Relaxed structures: Im-3m Na(111) on P63/mmc Mo2GaC(0001)

1 cell of Na(111) on 4 of Mo2GaC(0001), with [1-10] along [11-20]; the film is strained by +3.0% and +3.0% in the plane and −1.5% along its normal. The learned potential PET-MAD placed the film on the substrate, for up to three pairs of terminations. DFT then relaxed up to 6 Å on each side of the interface, with the rest of the substrate held and the rest of the film rigid, and the same atoms of each slab alone.

The interface (C8Ga8Mo16Na10), relaxed in r2SCAN+rVV10:
42
Lattice="6.0923 0 0 -3.0461 5.276 0 0 0 38.4" pbc="T T F"
Ga 0.003 1.762 7.66
Ga 3.049 1.762 7.66
Ga -1.52 4.4 7.66
Ga 1.526 4.4 7.66
Mo 1.526 0.886 9.748
Mo 4.572 0.886 9.748
Mo 0.003 3.524 9.748
Mo 3.049 3.524 9.748
C 0 0.005 10.91
C 3.046 0.005 10.91
C -1.523 2.643 10.91
C 1.523 2.643 10.91
Mo 0.002 1.764 12.093
Mo 3.048 1.764 12.093
Mo -1.521 4.402 12.093
Mo 1.525 4.402 12.093
Ga 1.523 0.879 14.189
Ga 4.569 0.879 14.189
Ga 0 3.517 14.189
Ga 3.046 3.517 14.189
Mo -0.009 1.773 16.27
Mo 3.037 1.765 16.282
Mo -1.524 4.399 16.265
Mo 1.507 4.398 16.27
C 6.085 0.002 17.423
C 3.043 0.019 17.473
C 1.526 2.635 17.478
C 4.562 2.635 17.474
Mo 1.492 0.866 18.576
Mo 4.594 0.867 18.581
Mo -0.001 3.529 18.562
Mo 3.047 3.539 18.573
Na 3.034 1.678 21.237
Na 3.053 5.109 21.428
Na -0.011 3.197 21.573
Na 3.194 0.167 24.193
Na 3.198 3.625 24.937
Na 0.152 1.85 26.259
Na 3.199 0.093 27.463
Na 3.203 3.614 28.806
Na 0.157 1.86 29.759
Na 3.212 0.099 30.837

The strained slab of Im-3m Na(111) alone (Na10), relaxed in r2SCAN+rVV10:
10
Lattice="6.0923 0 0 -3.0461 5.276 0 0 0 24" pbc="T T F"
Na 0.089 5.058 6.862
Na 3.138 3.34 8.101
Na 0.1 1.586 8.921
Na 0.103 5.108 10.275
Na 3.145 3.364 11.575
Na 0.104 1.6 12.56
Na 0.104 5.12 13.764
Na 3.154 3.364 15.107
Na 0.109 1.61 16.06
Na 0.118 5.125 17.138

The interface (C8Ga8Mo16Na10), relaxed in r2SCAN+rVV10:
42
Lattice="6.0923 0 0 -3.0461 5.276 0 0 0 35.84" pbc="T T F"
Mo 0.003 1.762 6.6
Mo 3.049 1.762 6.6
Mo -1.52 4.4 6.6
Mo 1.526 4.4 6.6
C 0.001 0.004 7.693
C 3.047 0.004 7.693
C -1.522 2.642 7.693
C 1.524 2.642 7.693
Mo 1.525 0.881 8.93
Mo 4.572 0.881 8.93
Mo 0.002 3.519 8.93
Mo 3.048 3.519 8.93
Ga 0 1.759 11.012
Ga 3.046 1.759 11.012
Ga -1.523 4.397 11.012
Ga 1.523 4.397 11.012
Mo 1.522 0.881 13.095
Mo 4.568 0.893 13.098
Mo -0.013 3.516 13.094
Mo 3.057 3.514 13.094
C -0.006 0.023 14.264
C -1.521 2.643 14.3
C 1.546 2.63 14.26
C -0.016 5.263 14.266
Mo 3.053 1.733 15.429
Mo 0.027 1.777 15.428
Mo -1.547 4.413 15.432
Mo 1.524 4.392 15.384
Ga 4.956 0.713 17.605
Ga 1.543 0.903 17.609
Ga 2.793 3.287 17.613
Ga -0.088 3.879 17.622
Na 3.441 1.079 20.032
Na 0.494 2.479 20.079
Na -2.291 4.481 20.051
Na 1.621 4.513 22.69
Na 1.627 0.996 23.522
Na -1.418 2.76 24.768
Na 1.627 4.52 25.972
Na 1.626 1.008 27.315
Na -1.424 2.769 28.268
Na 1.629 4.535 29.346
